Relaxed structures from a DFT study of O at the Σ9 (114)[1-10] symmetric tilt grain boundary in fcc Cu

They can include metastable forms and reference structures, such as a clean host or a free molecule. Learned potentials proposed many of the starting structures, and made any amorphous part.

A bicrystal and its third vector (Cu216O), relaxed in r2SCAN:
217
Lattice="10.1135 0 0 5.0567 10.727 0.0034 0 0.0072 23.0076" pbc="T T T"
Cu 5.688 7.992 0.04
Cu 8.217 7.992 0.038
Cu 10.744 7.992 0.038
Cu 13.272 7.992 0.038
Cu 3.157 4.638 0.594
Cu 5.688 4.637 0.595
Cu 8.218 4.638 0.594
Cu 10.744 4.638 0.596
Cu 0.631 0.583 1.023
Cu 3.159 0.585 1.021
Cu 5.688 0.586 1.021
Cu 8.216 0.585 1.021
Cu 4.422 6.597 1.571
Cu 6.953 6.597 1.571
Cu 9.48 6.598 1.573
Cu 12.008 6.598 1.573
Cu 4.422 9.215 2.005
Cu 6.952 9.215 2.005
Cu 9.48 9.218 2.005
Cu 12.008 9.218 2.005
Cu 10.744 2.748 2.145
Cu 3.161 2.75 2.144
Cu 5.688 2.751 2.143
Cu 8.214 2.75 2.144
Cu 3.161 5.033 3.012
Cu 5.688 5.035 3.014
Cu 8.214 5.033 3.012
Cu 10.744 5.034 3.014
Cu 1.896 0.844 3.161
Cu 4.424 0.846 3.163
Cu 6.951 0.846 3.163
Cu 9.479 0.844 3.161
Cu 5.687 7.467 3.554
Cu 8.214 7.469 3.557
Cu 10.744 7.47 3.557
Cu 13.274 7.469 3.557
Cu 1.896 3.267 4.22
Cu 4.426 3.269 4.223
Cu 6.949 3.269 4.223
Cu 9.479 3.267 4.22
Cu 5.688 9.765 4.283
Cu 8.216 9.766 4.288
Cu 10.744 9.769 4.29
Cu 13.272 9.766 4.288
Cu 4.424 5.73 5.028
Cu 6.951 5.73 5.028
Cu 9.477 5.731 5.021
Cu 12.012 5.731 5.021
Cu 3.16 1.423 5.248
Cu 8.215 1.423 5.248
Cu 10.744 1.418 5.244
Cu 5.688 1.423 5.253
Cu 4.428 8.042 5.714
Cu 6.947 8.042 5.714
Cu 9.478 8.047 5.712
Cu 12.011 8.047 5.712
Cu 3.161 3.959 6.246
Cu 8.214 3.959 6.246
Cu 10.744 3.957 6.242
Cu 5.688 3.963 6.256
Cu 6.951 10.358 6.42
Cu 9.477 10.367 6.425
Cu 12.012 10.367 6.425
Cu 14.538 10.358 6.42
Cu 10.744 6.316 7.139
Cu 3.172 6.322 7.157
Cu 5.688 6.323 7.175
Cu 8.203 6.322 7.157
Cu 1.893 2.107 7.268
Cu 4.423 2.116 7.279
Cu 6.952 2.116 7.279
Cu 9.482 2.107 7.268
Cu 5.688 8.62 7.876
Cu 8.2 8.637 7.861
Cu 10.744 8.641 7.85
Cu 13.289 8.637 7.861
Cu 9.48 4.513 8.343
Cu 12.009 4.513 8.343
Cu 0.631 0.315 8.443
Cu 3.149 0.338 8.444
Cu 5.688 0.335 8.445
Cu 8.226 0.338 8.444
Cu 4.423 4.53 8.357
Cu 6.952 4.53 8.357
Cu 9.365 6.93 9.287
Cu 12.124 6.93 9.286
Cu 3.158 2.605 9.37
Cu 5.688 2.602 9.376
Cu 8.217 2.605 9.37
Cu 10.745 2.578 9.358
Cu 4.45 6.878 9.507
Cu 6.926 6.878 9.507
Cu 6.952 9.465 9.872
Cu 9.468 9.487 9.858
Cu 12.021 9.487 9.858
Cu 14.537 9.465 9.872
Cu 3.185 4.743 10.517
Cu 8.191 4.743 10.517
Cu 5.688 4.756 10.515
Cu 10.745 4.619 10.562
O 10.745 6.627 10.693
Cu 0.631 0.67 10.875
Cu 3.153 0.678 10.876
Cu 5.688 0.661 10.881
Cu 8.222 0.678 10.876
Cu 5.688 8.178 11.495
Cu 8.199 8.213 11.521
Cu 13.29 8.213 11.521
Cu 1.899 2.676 11.58
Cu 4.426 2.679 11.573
Cu 6.949 2.679 11.573
Cu 9.477 2.676 11.58
Cu 10.745 8.392 11.634
Cu 4.434 6.138 12.095
Cu 6.942 6.138 12.095
Cu 9.415 6.111 12.172
Cu 12.074 6.111 12.173
Cu 6.946 10.211 12.577
Cu 14.543 10.211 12.577
Cu 9.463 10.25 12.607
Cu 12.026 10.25 12.607
Cu 3.164 4.141 13.084
Cu 5.688 4.146 13.076
Cu 8.212 4.141 13.084
Cu 10.745 4.126 13.111
Cu 10.744 1.541 13.572
Cu 3.157 1.555 13.571
Cu 5.688 1.568 13.577
Cu 8.219 1.555 13.571
Cu 4.429 8.016 13.677
Cu 6.946 8.016 13.677
Cu 9.462 8.025 13.711
Cu 12.027 8.025 13.711
Cu 4.427 5.72 14.526
Cu 6.949 5.72 14.526
Cu 9.477 5.712 14.554
Cu 12.012 5.712 14.554
Cu 5.688 9.917 14.71
Cu 8.204 9.923 14.717
Cu 10.744 9.919 14.712
Cu 13.285 9.923 14.717
Cu 1.898 3.287 15.107
Cu 4.423 3.298 15.099
Cu 6.952 3.298 15.099
Cu 9.477 3.287 15.107
Cu 1.891 0.994 15.849
Cu 4.423 0.998 15.838
Cu 6.952 0.998 15.838
Cu 9.484 0.994 15.849
Cu 5.688 7.484 15.751
Cu 8.207 7.482 15.763
Cu 10.744 7.484 15.761
Cu 13.282 7.482 15.763
Cu 3.166 5.019 16.564
Cu 5.688 5.022 16.559
Cu 8.209 5.019 16.564
Cu 10.745 5.015 16.566
Cu 4.427 9.336 16.789
Cu 6.949 9.336 16.789
Cu 9.478 9.337 16.781
Cu 12.011 9.337 16.781
Cu 3.159 2.707 17.275
Cu 5.688 2.71 17.27
Cu 8.216 2.707 17.275
Cu 10.744 2.707 17.279
Cu 4.428 6.79 17.779
Cu 6.948 6.79 17.779
Cu 9.479 6.788 17.774
Cu 12.01 6.788 17.774
Cu 0.631 0.394 17.983
Cu 3.16 0.394 17.977
Cu 5.688 0.394 17.974
Cu 8.215 0.394 17.977
Cu 4.425 4.419 18.71
Cu 6.951 4.419 18.71
Cu 9.478 4.419 18.709
Cu 12.01 4.419 18.709
Cu 5.688 8.641 18.801
Cu 8.216 8.64 18.796
Cu 10.744 8.641 18.792
Cu 13.272 8.64 18.796
Cu 1.895 2.125 19.445
Cu 4.424 2.125 19.44
Cu 6.951 2.125 19.44
Cu 9.48 2.125 19.445
Cu 3.159 6.216 19.857
Cu 5.688 6.215 19.863
Cu 8.216 6.216 19.857
Cu 10.744 6.215 19.854
Cu 6.954 10.414 19.99
Cu 9.481 10.414 19.988
Cu 12.007 10.414 19.988
Cu 14.535 10.414 19.99
Cu 4.422 8.128 20.871
Cu 6.953 8.128 20.871
Cu 9.481 8.129 20.867
Cu 12.007 8.129 20.867
Cu 3.159 3.868 21.003
Cu 5.688 3.867 21.001
Cu 8.217 3.868 21.003
Cu 10.744 3.868 21.002
Cu 0.631 1.249 21.431
Cu 3.16 1.252 21.428
Cu 5.688 1.253 21.428
Cu 8.215 1.252 21.428
Cu 4.422 5.966 21.996
Cu 6.953 5.966 21.996
Cu 9.481 5.966 21.992
Cu 12.008 5.966 21.992
Cu 6.952 10.022 22.411
Cu 9.481 10.024 22.409
Cu 12.008 10.024 22.409
Cu 14.536 10.022 22.411
Cu 1.895 2.634 22.972
Cu 4.423 2.637 22.97
Cu 6.952 2.637 22.97
Cu 9.48 2.635 22.972

A bicrystal and its third vector (Cu54O), relaxed in r2SCAN:
55
Lattice="2.5284 0 0 0 10.727 0.0126 0 0.027 23.2491" pbc="T T T"
Cu 0.632 8.02 0.026
Cu 0.632 4.645 0.574
Cu 0.632 0.588 1.042
Cu 1.896 6.607 1.546
Cu 1.896 9.226 2.004
Cu 0.632 2.763 2.144
Cu 0.632 5.045 2.994
Cu 1.897 0.87 3.19
Cu 0.632 7.472 3.535
Cu 1.897 3.279 4.224
Cu 0.632 9.778 4.286
Cu 1.896 5.711 5.015
Cu 0.632 1.447 5.294
Cu 1.897 8.035 5.675
Cu 0.632 3.938 6.276
Cu 1.897 10.366 6.425
Cu 0.632 6.278 7.135
Cu 1.897 2.11 7.355
Cu 0.632 8.627 7.8
Cu 1.896 4.457 8.423
Cu 0.633 0.317 8.47
Cu 1.897 6.913 9.227
Cu 0.632 2.538 9.509
Cu 1.897 9.429 9.823
Cu 0.632 4.621 10.689
O 0.632 6.674 10.81
Cu 0.633 0.532 10.948
Cu 1.897 2.562 11.749
Cu 0.632 8.481 11.739
Cu 1.896 6.124 12.366
Cu 1.897 10.374 12.839
Cu 0.632 4.119 13.26
Cu 0.632 1.628 13.841
Cu 1.897 8.085 13.878
Cu 1.896 5.745 14.725
Cu 0.632 9.963 14.939
Cu 1.896 3.348 15.329
Cu 0.632 7.525 15.948
Cu 1.897 1.041 16.074
Cu 0.632 5.077 16.772
Cu 1.897 9.372 17.008
Cu 0.632 2.765 17.498
Cu 1.896 6.849 17.984
Cu 0.632 0.442 18.2
Cu 1.896 4.481 18.932
Cu 0.632 8.695 19.028
Cu 1.897 2.183 19.665
Cu 0.632 6.281 20.078
Cu 1.897 10.474 20.218
Cu 1.896 8.193 21.103
Cu 0.632 3.922 21.229
Cu 0.632 1.316 21.656
Cu 1.896 6.023 22.217
Cu 1.896 10.094 22.645
Cu 1.896 2.676 23.219

A bicrystal and its third vector (Cu54), relaxed in r2SCAN:
{"group": "Pnnm", "cell": {"a": 10.727, "b": 22.936, "c": 2.528}, "sites": [["Cu", "2c", 0, 0.5, 0], ["Cu", "4g", 0.0054, 0.8435, 0], ["Cu", "4g", 0.0064, 0.2515, 0.5], ["Cu", "4g", 0.0537, 0.934, 0.5], ["Cu", "4g", 0.0543, 0.4054, 0.5], ["Cu", "4g", 0.108, 0.6627, 0], ["Cu", "4g", 0.1191, 0.0218, 0], ["Cu", "4g", 0.1357, 0.3188, 0], ["Cu", "4g", 0.1594, 0.5629, 0.5], ["Cu", "4g", 0.1728, 0.1126, 0.5], ["Cu", "4g", 0.1817, 0.7762, 0], ["Cu", "4g", 0.1964, 0.2057, 0], ["Cu", "4g", 0.2154, 0.4694, 0], ["Cu", "4g", 0.2186, 0.8817, 0]]}
